Relaxed surfaces of HfNC3Ti3 (Pm)

Miller indices refer to the conventional cell with roughly a = 5.4 Å, b = 3.1 Å, c = 10.3 Å, beta = 100.1°. A slab's termination, or an adsorbate's site, needn't be the most stable one. Unless it was free, the lattice is the bulk crystal's, which may come from another functional.

A (101) slab (12 C, 4 Hf, 4 N and 12 Ti atoms), relaxed in RPBE with the first 16 atoms held:
32
Lattice="3.1351 0 0 0 12.5001 0 0 0 21.7514" pbc="T T F"
C 1.568 11.014 6.218
C 1.568 1.588 6.303
C 1.568 4.664 6.336
C 1.568 7.68 6.303
Hf 0 9.324 6.32
Ti 0 0.054 6.412
Ti 0 3.135 6.427
Ti 0 6.182 6.5
N 0 0.047 8.476
Ti 1.568 1.636 8.477
C 0 3.136 8.504
Ti 1.568 4.668 8.52
N 0 6.212 8.541
Hf 1.568 10.914 8.524
Ti 1.568 7.743 8.569
C 0 9.28 8.581
Hf 0 0.019 10.735
C 1.568 1.648 10.743
Ti 0 3.17 10.67
C 1.568 4.698 10.717
Ti 0 6.229 10.679
C 1.568 7.77 10.732
Ti 0 9.305 10.73
C 1.568 10.862 10.801
Ti 1.568 4.75 12.773
Ti 1.568 7.778 12.778
C 0 6.255 12.917
N 0 9.319 12.917
Ti 1.568 10.862 12.853
Hf 1.568 1.603 12.955
N 0 3.214 12.977
C 0 12.42 13.065

A (101) slab (12 C, 4 Hf, 4 N and 12 Ti atoms), relaxed in RPBE with the first 16 atoms held:
32
Lattice="3.1351 0 0 0 12.5001 0 0 0 21.7514" pbc="T T F"
C 0 12.426 6.196
Hf 1.568 1.6 6.335
N 0 3.208 6.296
C 0 6.256 6.315
N 0 9.326 6.314
Ti 1.568 7.781 6.448
Ti 1.568 10.873 6.393
Ti 1.568 4.748 6.475
C 1.568 4.71 8.538
Ti 0 6.246 8.524
C 1.568 7.782 8.5
Ti 0 9.309 8.473
C 1.568 10.851 8.46
Hf 0 12.495 8.521
C 1.568 1.643 8.581
Ti 0 3.182 8.568
Ti 1.568 1.647 10.725
C 0 3.147 10.719
Ti 1.568 4.678 10.683
N 0 6.224 10.717
Ti 1.568 7.763 10.681
C 0 9.272 10.733
Hf 1.568 10.883 10.738
N 0 0.044 10.783
Ti 0 6.178 12.745
Ti 0 0.066 12.826
Ti 0 3.14 12.797
C 1.568 1.597 12.924
C 1.568 4.662 12.895
C 1.568 7.677 12.968
Hf 0 9.323 12.971
C 1.568 11.019 13.042

A (101) slab with N added as an adsorbate (24 C, 8 Hf, 9 N and 24 Ti atoms), relaxed in RPBE with the first 32 atoms held:
65
Lattice="6.2703 0 0 0 12.5001 0 0 0 21.7514" pbc="T T F"
C 1.568 11.014 6.218
C 4.703 11.014 6.218
C 1.568 1.588 6.303
C 4.703 1.588 6.303
C 1.568 4.664 6.336
C 4.703 4.664 6.336
C 1.568 7.68 6.303
C 4.703 7.68 6.303
Hf 0 9.324 6.32
Hf 3.135 9.324 6.32
Ti 0 0.054 6.412
Ti 3.135 0.054 6.412
Ti 0 3.135 6.427
Ti 3.135 3.135 6.427
Ti 0 6.182 6.5
Ti 3.135 6.182 6.5
N 0 0.047 8.476
N 3.135 0.047 8.476
Ti 1.568 1.636 8.477
Ti 4.703 1.636 8.477
C 0 3.136 8.504
C 3.135 3.136 8.504
Ti 1.568 4.668 8.52
Ti 4.703 4.668 8.52
N 0 6.212 8.541
N 3.135 6.212 8.541
Hf 1.568 10.914 8.524
Hf 4.703 10.914 8.524
Ti 1.568 7.743 8.569
Ti 4.703 7.743 8.569
C 0 9.28 8.581
C 3.135 9.28 8.581
Hf 3.135 0.025 10.74
C 1.575 1.645 10.736
C 4.695 1.645 10.736
Ti 0 3.164 10.688
Ti 3.135 3.155 10.667
C 1.568 4.696 10.704
C 4.702 4.696 10.704
Ti 0 6.229 10.661
Ti 3.135 6.223 10.675
C 1.566 7.76 10.719
C 4.704 7.76 10.719
Ti 0 9.294 10.722
Ti 3.135 9.284 10.703
Hf 0 0.021 10.785
C 1.569 10.851 10.801
C 4.702 10.851 10.801
Ti 1.558 4.759 12.76
Ti 4.713 4.759 12.76
Ti 1.554 7.754 12.77
Ti 4.717 7.754 12.77
Ti 1.64 10.776 12.828
Ti 4.63 10.776 12.828
N 0 3.271 12.896
C 0 6.247 12.908
C 3.135 6.255 12.908
N 0 9.281 12.923
N 3.135 9.318 12.912
Hf 1.583 1.634 13.005
Hf 4.687 1.634 13.005
N 3.135 3.2 13
C 0 12.372 13.133
C 3.135 12.387 13.059
N 0 0.656 14.226

A (101) slab with N added as an adsorbate (24 C, 8 Hf, 9 N and 24 Ti atoms), relaxed in RPBE with the first 32 atoms held:
65
Lattice="6.2703 0 0 0 12.5001 0 0 0 21.7514" pbc="T T F"
C 0 12.426 6.196
C 3.135 12.426 6.196
Hf 1.568 1.6 6.335
Hf 4.703 1.6 6.335
N 0 3.208 6.296
N 3.135 3.208 6.296
C 0 6.256 6.315
C 3.135 6.256 6.315
N 0 9.326 6.314
N 3.135 9.326 6.314
Ti 1.568 7.781 6.448
Ti 4.703 7.781 6.448
Ti 1.568 10.873 6.393
Ti 4.703 10.873 6.393
Ti 1.568 4.748 6.475
Ti 4.703 4.748 6.475
C 1.568 4.71 8.538
C 4.703 4.71 8.538
Ti 0 6.246 8.524
Ti 3.135 6.246 8.524
C 1.568 7.782 8.5
C 4.703 7.782 8.5
Ti 0 9.309 8.473
Ti 3.135 9.309 8.473
C 1.568 10.851 8.46
C 4.703 10.851 8.46
Hf 0 12.495 8.521
Hf 3.135 12.495 8.521
C 1.568 1.643 8.581
C 4.703 1.643 8.581
Ti 0 3.182 8.568
Ti 3.135 3.182 8.568
Ti 1.547 1.637 10.733
Ti 4.715 1.638 10.746
C 0.004 3.157 10.721
C 3.132 3.153 10.718
Ti 1.568 4.683 10.681
Ti 4.715 4.688 10.665
N 0.001 6.226 10.705
N 3.136 6.23 10.705
Ti 1.563 7.772 10.67
Ti 4.697 7.769 10.668
C 0.002 9.269 10.725
C 3.136 9.268 10.724
Hf 1.567 10.882 10.736
Hf 4.711 10.873 10.717
N 0.005 0.037 10.778
N 3.136 0.035 10.784
Ti 0.008 6.202 12.731
Ti 3.13 6.195 12.729
Ti 3.195 3.209 12.775
Ti 6.233 3.217 12.826
Ti 3.205 12.496 12.811
C 4.608 1.596 12.891
C 1.56 4.688 12.878
C 4.701 4.673 12.899
Ti 6.239 12.487 12.871
C 1.57 7.678 12.954
C 4.703 7.675 12.972
Hf 0.004 9.303 12.961
Hf 3.133 9.307 12.96
C 1.559 10.997 13.042
C 4.701 11.018 13.043
C 1.584 1.615 13.075
N 0.756 1.594 14.063

A (11-3) slab (24 C, 8 Hf, 8 N and 24 Ti atoms), relaxed in RPBE with the first 32 atoms held:
64
Lattice="6.2657 0 0 -0.0171 12.4919 0 0 0 21.7607" pbc="T T F"
C 1.557 4.781 6.199
C 4.699 4.785 6.216
N 1.56 1.506 6.322
C 4.7 1.48 6.279
Hf -0.005 3.115 6.346
Hf 3.123 3.111 6.322
N 1.556 7.888 6.337
C 4.694 7.888 6.285
C 1.545 10.943 6.322
C 4.689 10.942 6.337
Ti 3.124 6.347 6.386
Ti -0.008 6.35 6.383
Ti 3.112 9.419 6.438
Ti 6.247 9.431 6.472
Ti -0.015 12.473 6.467
Ti 3.116 12.467 6.469
C 0 0.007 8.541
C 3.132 0.009 8.54
Hf 1.557 4.718 8.521
Hf 4.689 4.725 8.515
C -0.009 6.363 8.463
C 3.124 6.362 8.464
Ti 1.561 7.902 8.483
Ti 4.689 7.904 8.478
N -0.012 9.428 8.505
C 3.119 9.429 8.503
Ti 1.548 10.96 8.523
Ti 4.68 10.966 8.518
Ti 1.576 1.52 8.584
Ti 4.692 1.53 8.566
C 3.127 3.071 8.582
N 6.259 3.094 8.565
Ti 0.003 0.027 10.687
Ti 3.124 0.03 10.685
C 1.563 1.568 10.729
C 4.698 1.568 10.727
Ti 0.011 3.081 10.733
Ti 3.12 3.091 10.726
Hf -0.007 6.317 10.739
Hf 3.118 6.321 10.737
C 1.556 7.94 10.745
C 4.688 7.938 10.744
Ti -0.001 9.456 10.694
Ti 3.115 9.457 10.683
C 1.551 10.984 10.716
N 4.685 10.986 10.73
C 1.559 4.649 10.795
N 4.694 4.666 10.794
Ti 1.568 1.571 12.793
Ti 4.689 1.567 12.79
Ti 4.711 4.63 12.827
Ti 1.558 11.038 12.787
Ti 4.687 11.031 12.751
N 3.136 0.058 12.866
C 6.262 0.057 12.918
C 3.135 3.117 12.949
C 6.256 3.119 12.927
Ti 1.558 4.645 12.86
N 3.122 6.235 13.003
Hf 1.555 7.894 12.967
Hf 4.685 7.889 12.969
C 3.123 9.53 12.997
C 6.249 9.533 12.975
C 6.25 6.193 13.064

A (11-3) slab (24 C, 8 Hf, 8 N and 24 Ti atoms), relaxed in RPBE with the first 32 atoms held:
64
Lattice="6.2657 0 0 -0.0171 12.4919 0 0 0 21.7607" pbc="T T F"
C 6.248 6.202 6.205
C 6.26 0.057 6.322
C 3.135 3.13 6.286
C 6.254 3.13 6.306
N 3.122 6.242 6.266
Hf 1.554 7.894 6.336
Hf 4.684 7.889 6.329
C 3.124 9.527 6.285
C 6.247 9.531 6.304
N 3.134 0.062 6.375
Ti 1.568 1.575 6.443
Ti 4.687 1.572 6.441
Ti 4.709 4.645 6.42
Ti 1.558 4.659 6.389
Ti 1.555 11.035 6.471
Ti 4.687 11.027 6.506
Ti 3.128 0.045 8.529
Ti 6.262 0.04 8.525
C 1.563 1.58 8.508
C 4.697 1.579 8.506
Ti 0.007 3.092 8.463
Ti 3.124 3.102 8.482
C 1.558 4.643 8.465
N 4.69 4.666 8.482
Hf 3.12 6.296 8.532
Hf 6.254 6.289 8.526
C 1.551 11.001 8.544
N 4.685 11 8.542
C 1.556 7.934 8.583
C 4.688 7.935 8.584
Ti -0.008 9.474 8.565
Ti 3.121 9.476 8.569
C 3.132 0.024 10.72
C 6.264 0.024 10.719
Ti 1.575 1.536 10.675
Ti 4.688 1.543 10.69
Hf 1.56 4.698 10.749
Ti 1.568 7.897 10.729
Ti 4.681 7.901 10.731
C 3.118 9.439 10.73
N 6.251 9.44 10.738
Ti 1.554 10.986 10.69
Ti 4.672 10.992 10.691
C 3.128 3.069 10.751
N 6.259 3.088 10.782
Hf 4.686 4.704 10.756
C 3.124 6.354 10.802
C 6.255 6.354 10.801
Ti 3.111 9.424 12.793
Ti 6.248 9.435 12.754
Ti -0.017 12.469 12.789
Ti 3.115 12.465 12.791
Ti -0.008 6.364 12.87
Ti 3.125 6.358 12.872
N 1.554 7.897 12.902
C 1.545 10.945 12.916
C 4.687 10.944 12.901
N 1.558 1.504 12.96
C 4.698 1.476 13.005
Hf 3.122 3.111 12.98
Hf 6.26 3.115 12.96
C 4.691 7.897 12.952
C 1.556 4.79 13.075
C 4.697 4.794 13.057

A (11-3) slab with N added as an adsorbate (24 C, 8 Hf, 9 N and 24 Ti atoms), relaxed in RPBE with the first 32 atoms held:
65
Lattice="6.2657 0 0 -0.0171 12.4919 0 0 0 21.7607" pbc="T T F"
C 1.557 4.781 6.199
C 4.699 4.785 6.216
N 1.56 1.506 6.322
C 4.7 1.48 6.279
Hf -0.005 3.115 6.346
Hf 3.123 3.111 6.322
N 1.556 7.888 6.337
C 4.694 7.888 6.285
C 1.545 10.943 6.322
C 4.689 10.942 6.337
Ti 3.124 6.347 6.386
Ti -0.008 6.35 6.383
Ti 3.112 9.419 6.438
Ti 6.247 9.431 6.472
Ti -0.015 12.473 6.467
Ti 3.116 12.467 6.469
C 0 0.007 8.541
C 3.132 0.009 8.54
Hf 1.557 4.718 8.521
Hf 4.689 4.725 8.515
C -0.009 6.363 8.463
C 3.124 6.362 8.464
Ti 1.561 7.902 8.483
Ti 4.689 7.904 8.478
N -0.012 9.428 8.505
C 3.119 9.429 8.503
Ti 1.548 10.96 8.523
Ti 4.68 10.966 8.518
Ti 1.576 1.52 8.584
Ti 4.692 1.53 8.566
C 3.127 3.071 8.582
N 6.259 3.094 8.565
Ti 0.005 0.029 10.672
Ti 3.124 0.029 10.676
C 1.562 1.557 10.719
C 4.7 1.558 10.716
Ti 0.014 3.073 10.723
Ti 3.119 3.072 10.696
C 1.562 7.94 10.742
C 4.682 7.94 10.74
Ti 3.115 9.447 10.678
Ti -0.001 9.451 10.714
C 1.553 10.986 10.705
N 4.685 10.988 10.718
C 1.558 4.639 10.797
N 4.692 4.655 10.792
Hf -0.006 6.32 10.771
Hf 3.118 6.322 10.752
Ti 4.687 11.048 12.735
Ti 1.559 1.543 12.78
Ti 4.699 1.54 12.776
Ti 4.635 4.538 12.797
Ti 1.627 4.557 12.838
Ti 1.557 11.054 12.772
N 3.134 0.065 12.86
C 6.26 0.053 12.912
C 3.134 3.104 12.939
C 6.254 3.101 12.94
C 6.25 9.579 12.905
N 3.129 6.211 13.001
Hf 4.673 7.949 12.999
Hf 1.571 7.952 12.999
C 3.124 9.538 13.017
C 6.254 6.145 13.165
N -0.008 6.876 14.252

A (11-3) slab with N added as an adsorbate (24 C, 8 Hf, 9 N and 24 Ti atoms), relaxed in RPBE with the first 32 atoms held:
65
Lattice="6.2657 0 0 -0.0171 12.4919 0 0 0 21.7607" pbc="T T F"
C 6.248 6.202 6.205
C 6.26 0.057 6.322
C 3.135 3.13 6.286
C 6.254 3.13 6.306
N 3.122 6.242 6.266
Hf 1.554 7.894 6.336
Hf 4.684 7.889 6.329
C 3.124 9.527 6.285
C 6.247 9.531 6.304
N 3.134 0.062 6.375
Ti 1.568 1.575 6.443
Ti 4.687 1.572 6.441
Ti 4.709 4.645 6.42
Ti 1.558 4.659 6.389
Ti 1.555 11.035 6.471
Ti 4.687 11.027 6.506
Ti 3.128 0.045 8.529
Ti 6.262 0.04 8.525
C 1.563 1.58 8.508
C 4.697 1.579 8.506
Ti 0.007 3.092 8.463
Ti 3.124 3.102 8.482
C 1.558 4.643 8.465
N 4.69 4.666 8.482
Hf 3.12 6.296 8.532
Hf 6.254 6.289 8.526
C 1.551 11.001 8.544
N 4.685 11 8.542
C 1.556 7.934 8.583
C 4.688 7.935 8.584
Ti -0.008 9.474 8.565
Ti 3.121 9.476 8.569
C 3.133 0.023 10.709
C 6.264 0.023 10.707
Ti 1.577 1.539 10.69
Ti 4.693 1.558 10.679
C 3.133 3.07 10.746
Ti 1.568 7.899 10.72
Ti 4.683 7.918 10.705
N -0.013 9.452 10.725
C 3.119 9.451 10.72
Ti 1.555 10.986 10.673
Ti 4.67 10.999 10.683
N 6.25 3.087 10.771
Hf 1.559 4.689 10.765
Hf 4.689 4.705 10.77
C -0.005 6.362 10.804
C 3.12 6.36 10.805
Ti -0.006 9.463 12.738
Ti 3.103 9.453 12.778
Ti -0.011 12.459 12.774
Ti 3.111 12.456 12.776
N 1.561 1.453 12.887
Ti 3.189 6.453 12.855
Ti 6.199 6.459 12.854
N 1.554 7.924 12.912
C 4.693 7.911 12.947
C 4.689 10.941 12.89
C 1.546 10.951 12.904
C 4.701 1.477 13.03
Hf 3.149 3.061 13.011
Hf 6.241 3.064 12.994
C 4.7 4.814 13.05
C 1.561 4.861 13.276
N 1.546 4.042 14.293

A (11-3) slab with N added as an adsorbate (24 C, 8 Hf, 9 N and 24 Ti atoms), relaxed in RPBE with the first 32 atoms held:
65
Lattice="6.2657 0 0 -0.0171 12.4919 0 0 0 21.7607" pbc="T T F"
C 6.248 6.202 6.205
C 6.26 0.057 6.322
C 3.135 3.13 6.286
C 6.254 3.13 6.306
N 3.122 6.242 6.266
Hf 1.554 7.894 6.336
Hf 4.684 7.889 6.329
C 3.124 9.527 6.285
C 6.247 9.531 6.304
N 3.134 0.062 6.375
Ti 1.568 1.575 6.443
Ti 4.687 1.572 6.441
Ti 4.709 4.645 6.42
Ti 1.558 4.659 6.389
Ti 1.555 11.035 6.471
Ti 4.687 11.027 6.506
Ti 3.128 0.045 8.529
Ti 6.262 0.04 8.525
C 1.563 1.58 8.508
C 4.697 1.579 8.506
Ti 0.007 3.092 8.463
Ti 3.124 3.102 8.482
C 1.558 4.643 8.465
N 4.69 4.666 8.482
Hf 3.12 6.296 8.532
Hf 6.254 6.289 8.526
C 1.551 11.001 8.544
N 4.685 11 8.542
C 1.556 7.934 8.583
C 4.688 7.935 8.584
Ti -0.008 9.474 8.565
Ti 3.121 9.476 8.569
C 3.132 0.028 10.712
C 6.261 0.029 10.713
Ti 1.569 1.535 10.661
Ti 4.686 1.544 10.681
C 3.13 3.063 10.743
Hf 1.568 4.689 10.731
Ti 4.662 7.901 10.716
C 3.122 9.446 10.733
N 6.248 9.449 10.73
Ti 1.562 10.993 10.671
Ti 4.667 10.999 10.685
N 6.26 3.08 10.775
Hf 4.687 4.701 10.754
C 3.135 6.348 10.81
C 6.255 6.345 10.803
Ti 1.576 7.889 10.757
Ti 0.051 9.498 12.727
Ti 3.08 9.51 12.832
Ti 3.114 12.488 12.78
Ti 6.239 12.483 12.779
Hf 6.258 3.095 12.948
Ti 3.109 6.24 12.93
Ti 0.073 6.302 12.857
N 1.428 7.906 12.853
C 1.546 10.953 12.923
C 4.684 10.959 12.899
N 1.564 1.498 12.974
C 4.702 1.473 12.995
Hf 3.123 3.081 12.968
C 1.559 4.788 13.085
C 4.691 4.773 13.061
C 4.725 7.909 13.184
N 3.833 7.904 14.102
